Relaxed surfaces of TlBiTe2 (Fd-3m)

Miller indices refer to the conventional cell with roughly a = 13.1 Å. A slab's termination, or an adsorbate's site, needn't be the most stable one. Unless it was free, the lattice is the bulk crystal's, which may come from another functional.

A (100) slab (8 Bi, 16 Te and 8 Tl atoms), relaxed in r2SCAN+rVV10:
32
Lattice="9.2049 0 0 0 9.2049 0 0 0 24.4071" pbc="T T F"
Te 0.21 0 7.207
Te 4.393 0 7.207
Tl 6.904 2.233 7.327
Tl 6.904 6.972 7.327
Te 0.103 4.602 7.454
Te 4.499 4.602 7.454
Bi 2.301 2.238 7.632
Bi 2.301 6.967 7.632
Tl 4.661 0 10.402
Tl 9.146 0 10.402
Bi 4.672 4.602 10.458
Bi 9.136 4.602 10.458
Te 2.301 2.401 10.574
Te 6.904 2.448 10.628
Te 2.301 6.804 10.574
Te 6.904 6.757 10.628
Te 4.702 0 13.833
Te 9.105 0 13.833
Te 4.749 4.602 13.779
Te 9.058 4.602 13.779
Bi 6.904 2.37 13.949
Bi 6.904 6.834 13.949
Tl 2.301 2.36 14.005
Tl 2.301 6.845 14.005
Bi 0.063 0 16.775
Bi 4.539 0 16.775
Te 6.904 2.198 16.953
Te 6.904 7.007 16.953
Tl 0.068 4.602 17.08
Tl 4.534 4.602 17.08
Te 2.301 2.092 17.2
Te 2.301 7.113 17.2

A (210) slab (16 Bi, 32 Te and 16 Tl atoms), relaxed in r2SCAN+rVV10:
64
Lattice="13.0176 0 0 -6.5088 14.5542 0 0 0 27.5587" pbc="T T F"
Te 6.488 5.734 7.574
Bi 9.352 5.852 7.807
Te 3.395 8.856 8.699
Te -3.351 8.578 8.825
Tl 0.089 8.704 8.802
Te 6.629 1.481 8.886
Tl 9.798 1.464 8.89
Bi 6.34 8.623 9.084
Te 6.394 11.58 9.923
Te 3.382 4.184 10.145
Tl 0.036 4.447 10.12
Bi 6.339 4.157 10.227
Tl -3.32 11.752 10.184
Te 9.681 4.467 10.342
Te 0.093 11.617 10.251
Bi 3.317 11.444 10.37
Tl 12.984 0.022 11.446
Te 3.372 0.17 11.427
Bi 6.503 0.069 11.499
Tl 3.246 7.182 11.459
Te 6.608 7.242 11.662
Te -0.079 7.304 11.713
Bi -3.193 7.376 11.698
Te 3.167 14.408 11.661
Bi 3.255 2.862 12.866
Tl 6.572 10.343 12.92
Te 0.121 3.034 13.024
Bi 0.077 10.303 12.994
Te 6.433 2.72 13.077
Te -3.09 10.126 13.058
Te 3.235 10.273 13.059
Tl 9.784 2.698 13.27
Tl -3.233 13.311 14.289
Te 3.235 5.737 14.5
Te 9.928 5.883 14.501
Te 0.121 12.975 14.535
Te 6.433 13.29 14.482
Bi 0.077 5.706 14.565
Tl 6.572 5.667 14.638
Bi 3.255 13.147 14.693
Te -0.079 8.706 15.846
Te 3.167 1.602 15.898
Bi -3.193 8.634 15.861
Te 6.608 8.768 15.897
Te 9.881 1.285 16.131
Bi -0.006 1.386 16.059
Tl 6.475 1.434 16.112
Tl 3.246 8.827 16.1
Bi 3.317 4.566 17.189
Te -3.337 11.543 17.216
Te 0.093 4.393 17.308
Bi 6.339 11.853 17.331
Tl 9.698 4.257 17.374
Tl 0.036 11.563 17.438
Te 3.382 11.826 17.414
Te 6.394 4.429 17.636
Bi 6.34 7.386 18.475
Te 9.666 7.431 18.734
Te -6.389 14.528 18.673
Tl -3.219 14.546 18.669
Tl 0.089 7.305 18.757
Te 3.395 7.154 18.859
Bi -3.665 10.158 19.752
Te 6.488 10.276 19.985
